Relaxed structures: Ba2LaTi3O9

In Ba2LaTi3O9, one Ti atom in 6 (site 2 of 2) was replaced by Nb, Mo or Hf. All runs used one cell of 30 atoms, in which the atoms and the lattice relaxed.

Ba2LaTi3O9 (P2/m), relaxed in r2SCAN:
{"group": "P2/m", "cell": {"a": 5.628, "b": 3.966, "c": 8.884, "beta": 108.46}, "sites": [["Ba", "2m", 0.3324, 0, 0.6648], ["La", "1a", 0, 0, 0], ["O", "1d", 0.5, 0, 0], ["O", "1f", 0, 0.5, 0.5], ["O", "1h", 0.5, 0.5, 0.5], ["O", "2m", 0.1598, 0, 0.3197], ["O", "2n", 0.1616, 0.5, 0.8418], ["O", "2n", 0.32, 0.5, 0.1583], ["Ti", "1e", 0.5, 0.5, 0], ["Ti", "2n", 0.1662, 0.5, 0.3324]]}

Ba2LaTi3O9 (P2/m), relaxed in PBEsol:
{"group": "P2/m", "cell": {"a": 5.593, "b": 3.941, "c": 8.826, "beta": 108.46}, "sites": [["Ba", "2m", 0.3324, 0, 0.6648], ["La", "1a", 0, 0, 0], ["O", "1d", 0.5, 0, 0], ["O", "1f", 0, 0.5, 0.5], ["O", "1h", 0.5, 0.5, 0.5], ["O", "2m", 0.1598, 0, 0.3196], ["O", "2n", 0.1615, 0.5, 0.8418], ["O", "2n", 0.3199, 0.5, 0.1583], ["Ti", "1e", 0.5, 0.5, 0], ["Ti", "2n", 0.1662, 0.5, 0.3323]]}

Ba2LaTi3O9 (P2/m), relaxed in r2SCAN+D3(BJ):
{"group": "P2/m", "cell": {"a": 5.611, "b": 3.954, "c": 8.856, "beta": 108.46}, "sites": [["Ba", "2m", 0.3324, 0, 0.6649], ["La", "1a", 0, 0, 0], ["O", "1d", 0.5, 0, 0], ["O", "1f", 0, 0.5, 0.5], ["O", "1h", 0.5, 0.5, 0.5], ["O", "2m", 0.1599, 0, 0.3198], ["O", "2n", 0.1616, 0.5, 0.8418], ["O", "2n", 0.32, 0.5, 0.1583], ["Ti", "1e", 0.5, 0.5, 0], ["Ti", "2n", 0.1663, 0.5, 0.3325]]}

Ba2LaTi3O9 (P2/m), relaxed in HSE06:
{"group": "P2/m", "cell": {"a": 5.605, "b": 3.951, "c": 8.847, "beta": 108.46}, "sites": [["Ba", "2m", 0.3323, 0, 0.6646], ["La", "1a", 0, 0, 0], ["O", "1d", 0.5, 0, 0], ["O", "1f", 0, 0.5, 0.5], ["O", "1h", 0.5, 0.5, 0.5], ["O", "2m", 0.1598, 0, 0.3197], ["O", "2n", 0.1616, 0.5, 0.842], ["O", "2n", 0.3198, 0.5, 0.1581], ["Ti", "1e", 0.5, 0.5, 0], ["Ti", "2n", 0.1662, 0.5, 0.3324]]}

Nb substituting for Ti (site 2 of 2) in Ba2LaTi3O9 (P2/m), 1 in 6, relaxed in r2SCAN:
30
Lattice="5.6567 0.0001 3.9857 -5.6567 -0.0001 3.9857 2.8282 -8.4747 0" pbc="T T T"
O 1.442 -7.127 1.993
O 4.216 -7.125 1.993
Nb 2.827 -5.663 1.993
O -1.409 -4.232 1.993
O 1.406 -4.224 1.993
Ti -0.019 -2.799 1.993
O -1.365 -1.338 1.993
O 1.359 -1.336 1.993
O -2.829 -5.739 3.973
O 2.828 -5.739 3.998
Ba 0 -5.638 3.984
Ba 5.656 -5.638 3.987
Ba -2.828 -2.816 3.968
Ba 2.828 -2.816 4.003
O 0 -2.699 3.988
O 5.657 -2.699 3.983
La -0.005 -0.077 4.03
O -2.826 -0.007 3.985
O 2.831 -0.007 3.987
Ti 5.648 -8.469 5.979
O 1.469 -7.136 5.979
O 4.189 -7.136 5.979
Ti 2.831 -5.667 5.979
O -1.405 -4.225 5.979
O 1.408 -4.233 5.979
Ti 0.02 -2.827 5.979
O -1.348 -1.336 5.979
O 1.355 -1.338 5.979
Ti -2.823 -0.007 5.979
La -0.005 -0.077 7.928

Nb substituting for Ti (site 2 of 2) in Ba2LaTi3O9 (P2/m), 1 in 6, relaxed in PBEsol:
30
Lattice="5.6198 0 3.9602 -5.6198 0 3.9602 2.8099 -8.419 0" pbc="T T T"
O 1.429 -7.08 1.98
O 4.192 -7.078 1.98
Nb 2.809 -5.627 1.98
O -1.399 -4.203 1.98
O 1.394 -4.193 1.98
Ti -0.019 -2.78 1.98
O -1.358 -1.329 1.98
O 1.349 -1.328 1.98
O -2.81 -5.699 3.945
Ba -2.809 -2.798 3.943
O 2.81 -5.699 3.975
Ba 0 -5.602 3.959
Ba 5.619 -5.602 3.962
Ba 2.81 -2.798 3.978
O 0 -2.68 3.963
O 5.62 -2.68 3.958
La -0.001 -0.079 4.005
O -2.81 -0.009 3.959
O 2.81 -0.009 3.961
Ti 5.613 -8.414 5.94
O 1.459 -7.088 5.94
O 4.161 -7.088 5.94
Ti 2.812 -5.632 5.94
O -1.393 -4.194 5.94
O 1.399 -4.204 5.94
Ti 0.02 -2.808 5.94
O -1.338 -1.328 5.94
O 1.346 -1.33 5.94
Ti -2.803 -0.007 5.94
La -0.001 -0.079 7.876

Nb substituting for Ti (site 2 of 2) in Ba2LaTi3O9 (P2/m), 1 in 6, relaxed in r2SCAN+D3(BJ):
30
Lattice="5.6387 -0.0001 3.9734 -5.6387 0.0001 3.9734 2.8194 -8.4483 0" pbc="T T T"
O 1.437 -7.106 1.987
O 4.202 -7.105 1.987
Nb 2.818 -5.645 1.987
O -1.405 -4.219 1.987
O 1.401 -4.209 1.987
Ti -0.019 -2.791 1.987
O -1.361 -1.334 1.987
O 1.354 -1.332 1.987
O -2.819 -5.721 3.96
O 2.819 -5.721 3.987
Ba 0 -5.621 3.972
Ba 5.639 -5.621 3.975
Ba -2.819 -2.807 3.956
Ba 2.82 -2.807 3.991
O 0 -2.692 3.976
O 5.639 -2.692 3.971
La 0.001 -0.074 4.014
O -2.821 -0.007 3.973
O 2.818 -0.007 3.974
Ti 5.63 -8.443 5.96
O 1.463 -7.113 5.96
O 4.175 -7.114 5.96
Ti 2.821 -5.648 5.96
O -1.399 -4.211 5.96
O 1.404 -4.22 5.96
Ti 0.02 -2.818 5.96
O -1.345 -1.334 5.96
O 1.352 -1.335 5.96
Ti -2.811 -0.007 5.96
La 0.001 -0.074 7.906

Nb substituting for Ti (site 2 of 2) in Ba2LaTi3O9 (P2/m), 1 in 6, relaxed in HSE06:
30
Lattice="5.6306 0 3.968 -5.6306 0 3.968 2.8153 -8.4439 0" pbc="T T T"
Ti -0.003 -8.437 1.984
O 1.432 -7.105 1.984
O 4.2 -7.102 1.984
Nb 2.814 -5.643 1.984
O -1.401 -4.215 1.984
O 1.395 -4.202 1.984
Ti -0.014 -2.794 1.984
O -1.358 -1.333 1.984
O 1.353 -1.33 1.984
Ti 2.816 -0.003 1.984
O -2.816 -5.717 3.952
O 2.815 -5.717 3.984
Ba 0 -5.618 3.966
Ba 5.63 -5.618 3.97
Ba -2.815 -2.809 3.95
Ba 2.816 -2.809 3.986
O 0 -2.683 3.971
O 5.63 -2.683 3.965
La -0.003 -0.081 4.016
O -2.814 -0.01 3.967
O 2.817 -0.01 3.969
O 1.461 -7.114 5.952
O 4.171 -7.116 5.952
Ti 2.818 -5.647 5.952
O -1.394 -4.202 5.952
O 1.398 -4.213 5.952
Ti 0.016 -2.823 5.952
O -1.34 -1.327 5.952
O 1.347 -1.331 5.952
La -0.003 -0.081 7.888

Mo substituting for Ti (site 2 of 2) in Ba2LaTi3O9 (P2/m), 1 in 6, spin-polarized, relaxed in r2SCAN:
30
Lattice="5.6379 -0.001 3.9823 -5.6379 0.001 3.9823 2.8204 -8.469 0" pbc="T T T"
Ti 5.628 -8.467 1.991
O 1.428 -7.158 1.991
O 4.218 -7.151 1.991
Mo 2.82 -5.66 1.991
O -1.403 -4.228 1.991
O 1.367 -4.179 1.991
Ti 0.004 -2.824 1.991
O -1.369 -1.351 1.991
O 1.355 -1.338 1.991
Ti -2.807 -0.003 1.991
O -2.818 -5.751 3.928
O 2.82 -5.752 4.037
Ba 0.001 -5.639 3.981
Ba 5.639 -5.64 3.984
Ba -2.818 -2.835 3.976
Ba 2.82 -2.836 3.988
O 0 -2.674 3.984
O 5.638 -2.675 3.98
O -2.819 -0.018 3.983
La 0 -0.041 4.014
O 2.819 -0.019 3.982
O 1.455 -7.132 5.973
O 4.179 -7.143 5.973
Ti 2.821 -5.664 5.973
O -1.369 -4.173 5.973
O 1.405 -4.221 5.973
Ti -0.002 -2.833 5.973
O -1.34 -1.317 5.973
O 1.356 -1.333 5.973
La 0 -0.041 7.933

Mo substituting for Ti (site 2 of 2) in Ba2LaTi3O9 (P2/m), 1 in 6, spin-polarized, relaxed in PBEsol:
30
Lattice="5.5975 -0.0013 3.9536 -5.5975 0.0013 3.9536 2.8007 -8.4006 0" pbc="T T T"
Ti 0.018 -8.392 1.977
Ti 5.584 -8.393 1.977
O 1.419 -7.072 1.977
O 4.179 -7.071 1.977
Mo 2.799 -5.618 1.977
O -1.389 -4.195 1.977
O 1.379 -4.17 1.977
Ti 0.005 -2.802 1.977
O -1.35 -1.335 1.977
O 1.348 -1.33 1.977
O -2.798 -5.69 3.923
Ba -2.798 -2.808 3.943
O 2.8 -5.692 3.984
Ba 0.001 -5.593 3.952
Ba 5.599 -5.594 3.956
Ba 2.8 -2.809 3.964
O 0.001 -2.66 3.956
O 5.598 -2.661 3.951
La 0.001 -0.058 3.997
O -2.799 -0.015 3.953
O 2.799 -0.017 3.954
O 1.446 -7.071 5.93
O 4.147 -7.083 5.93
Ti 2.801 -5.618 5.93
O -1.378 -4.165 5.93
O 1.393 -4.19 5.93
Ti -0.003 -2.817 5.93
O -1.331 -1.309 5.93
O 1.341 -1.322 5.93
La 0.001 -0.058 7.863

Mo substituting for Ti (site 2 of 2) in Ba2LaTi3O9 (P2/m), 1 in 6, spin-polarized, relaxed in r2SCAN+D3(BJ):
30
Lattice="5.6204 -0.0003 3.9699 -5.6204 0.0003 3.9699 2.8106 -8.442 0" pbc="T T T"
Ti 5.611 -8.439 1.985
O 1.425 -7.138 1.985
O 4.207 -7.125 1.985
Mo 2.81 -5.641 1.985
O -1.4 -4.216 1.985
O 1.363 -4.166 1.985
Ti 0.003 -2.814 1.985
O -1.367 -1.35 1.985
O 1.347 -1.333 1.985
Ti -2.799 -0.004 1.985
O -2.81 -5.733 3.916
O 2.81 -5.733 4.024
Ba 0.001 -5.621 3.969
Ba 5.622 -5.621 3.971
Ba -2.811 -2.826 3.965
Ba 2.81 -2.826 3.975
O -0.001 -2.668 3.972
O 5.62 -2.668 3.968
O -2.811 -0.019 3.97
La 0.001 -0.039 4
O 2.809 -0.019 3.97
O 1.451 -7.112 5.955
O 4.167 -7.118 5.955
Ti 2.814 -5.642 5.955
O -1.366 -4.162 5.955
O 1.401 -4.208 5.955
Ti -0.003 -2.823 5.955
O -1.338 -1.317 5.955
O 1.35 -1.328 5.955
La 0.001 -0.039 7.91

Mo substituting for Ti (site 2 of 2) in Ba2LaTi3O9 (P2/m), 1 in 6, spin-polarized, relaxed in HSE06:
30
Lattice="5.617 -0.0014 3.9685 -5.617 0.0014 3.9685 2.8106 -8.4465 0" pbc="T T T"
O 1.423 -7.16 1.984
O 4.21 -7.146 1.984
Mo 2.81 -5.644 1.984
O -1.399 -4.218 1.984
O 1.346 -4.152 1.984
Ti 0.002 -2.816 1.984
O -1.372 -1.353 1.984
O 1.347 -1.33 1.984
Ti -2.794 -0.011 1.984
Ti 2.796 -0.002 1.984
O -2.806 -5.744 3.897
O 2.811 -5.745 4.04
Ba 0.002 -5.627 3.967
Ba 5.619 -5.628 3.971
Ba -2.809 -2.832 3.966
Ba 2.808 -2.833 3.971
O 0.002 -2.657 3.97
O 5.619 -2.658 3.967
O -2.811 -0.02 3.97
La 0.005 -0.031 3.998
O 2.806 -0.021 3.968
O 1.45 -7.116 5.953
O 4.161 -7.13 5.953
Ti 2.809 -5.647 5.953
O 1.405 -4.212 5.953
O -1.349 -4.143 5.953
Ti -0.004 -2.818 5.953
O -1.331 -1.308 5.953
O 1.352 -1.326 5.953
La 0.005 -0.031 7.908

Hf substituting for Ti (site 2 of 2) in Ba2LaTi3O9 (P2/m), 1 in 6, relaxed in r2SCAN:
30
Lattice="5.6717 0.0014 3.9993 -5.6717 -0.0014 3.9993 2.8338 -8.4957 0" pbc="T T T"
O 1.435 -7.183 2
O 4.245 -7.174 2
Hf 2.834 -5.664 2
O 1.377 -4.202 2
Ti -0.022 -2.789 2
O -1.383 -1.351 2
O 1.359 -1.341 2
O -2.838 -5.794 3.95
O 2.834 -5.793 4.048
Ba -0.001 -5.652 3.998
Ba 5.67 -5.651 4
Ba -2.836 -2.814 3.982
Ba 2.835 -2.813 4.016
O -0.001 -2.697 4.002
O 5.671 -2.696 3.997
La -0.005 -0.053 4.036
O -2.834 -0.014 3.999
O 2.838 -0.013 3.999
O 1.47 -7.162 5.999
O 4.199 -7.16 5.999
Ti 2.837 -5.668 5.999
O -1.382 -4.203 5.999
O 1.423 -4.246 5.999
O 4.244 -4.246 5.999
Ti 0.023 -2.813 5.999
O -1.346 -1.34 5.999
O 1.365 -1.345 5.999
Ti -2.823 -0.014 5.999
Ti 2.82 -0.004 5.999
La -0.005 -0.053 7.962

Hf substituting for Ti (site 2 of 2) in Ba2LaTi3O9 (P2/m), 1 in 6, relaxed in PBEsol:
30
Lattice="5.6365 0.0013 3.9754 -5.6365 -0.0013 3.9754 2.8163 -8.4427 0" pbc="T T T"
O 1.425 -7.142 1.988
O 4.224 -7.129 1.988
Hf 2.817 -5.628 1.988
O 1.365 -4.173 1.988
Ti -0.023 -2.77 1.988
O -1.377 -1.344 1.988
O 1.351 -1.333 1.988
O -2.82 -5.762 3.924
O 2.816 -5.761 4.027
Ba -0.002 -5.618 3.975
Ba 5.635 -5.616 3.976
Ba -2.819 -2.796 3.959
Ba 2.818 -2.794 3.992
O -0.001 -2.678 3.978
O 5.635 -2.676 3.973
La -0.008 -0.052 4.013
O -2.814 -0.016 3.976
O 2.823 -0.015 3.975
O 1.462 -7.117 5.963
O 4.173 -7.114 5.963
Ti 2.82 -5.635 5.963
O -1.371 -4.172 5.963
O 1.415 -4.218 5.963
O 4.218 -4.218 5.963
Ti 0.025 -2.794 5.963
O -1.335 -1.332 5.963
O 1.357 -1.337 5.963
Ti -2.805 -0.016 5.963
Ti 2.802 -0.005 5.963
La -0.008 -0.052 7.913

Hf substituting for Ti (site 2 of 2) in Ba2LaTi3O9 (P2/m), 1 in 6, relaxed in r2SCAN+D3(BJ):
30
Lattice="5.6548 0.0011 3.9877 -5.6548 -0.0011 3.9877 2.8258 -8.4713 0" pbc="T T T"
O 1.431 -7.163 1.994
O 4.232 -7.155 1.994
Hf 2.826 -5.646 1.994
O 1.373 -4.189 1.994
Ti -0.023 -2.783 1.994
O -1.378 -1.347 1.994
O 1.355 -1.338 1.994
O -2.829 -5.778 3.939
O 2.826 -5.776 4.037
Ba -0.001 -5.636 3.987
Ba 5.653 -5.635 3.989
Ba -2.828 -2.806 3.971
Ba 2.827 -2.805 4.004
O -0.001 -2.691 3.99
O 5.654 -2.689 3.986
La -0.004 -0.051 4.021
O -2.826 -0.014 3.988
O 2.829 -0.013 3.988
O 1.464 -7.139 5.981
O 4.186 -7.139 5.981
Ti 2.828 -5.652 5.981
O -1.377 -4.19 5.981
O 1.42 -4.234 5.981
O 4.232 -4.233 5.981
Ti 0.024 -2.804 5.981
O -1.342 -1.337 5.981
O 1.362 -1.342 5.981
Ti -2.813 -0.015 5.981
Ti 2.811 -0.005 5.981
La -0.004 -0.051 7.942

Hf substituting for Ti (site 2 of 2) in Ba2LaTi3O9 (P2/m), 1 in 6, relaxed in HSE06:
30
Lattice="5.6538 0.005 3.9864 -5.6538 -0.005 3.9864 2.8194 -8.4633 0" pbc="T T T"
O 1.431 -7.165 1.993
O 4.241 -7.143 1.993
Hf 2.823 -5.642 1.993
O 1.365 -4.181 1.993
Ti -0.02 -2.775 1.993
O -1.378 -1.349 1.993
O 1.356 -1.334 1.993
Ti 2.83 -0.012 1.993
O -2.833 -5.777 3.932
O 2.821 -5.772 4.04
Ba -0.006 -5.631 3.986
Ba 5.648 -5.626 3.987
Ba -2.83 -2.805 3.968
Ba 2.824 -2.8 4.005
O -0.007 -2.685 3.989
O 5.647 -2.68 3.984
La -0.037 -0.057 4.031
O -2.805 -0.017 3.986
O 2.849 -0.012 3.986
O 1.471 -7.142 5.98
O 4.188 -7.13 5.98
Ti 2.829 -5.646 5.98
O -1.378 -4.184 5.98
O 1.416 -4.228 5.98
O 4.225 -4.231 5.98
Ti 0.025 -2.803 5.98
O -1.338 -1.333 5.98
O 1.359 -1.336 5.98
Ti 2.806 -0.003 5.98
La -0.037 -0.057 7.928
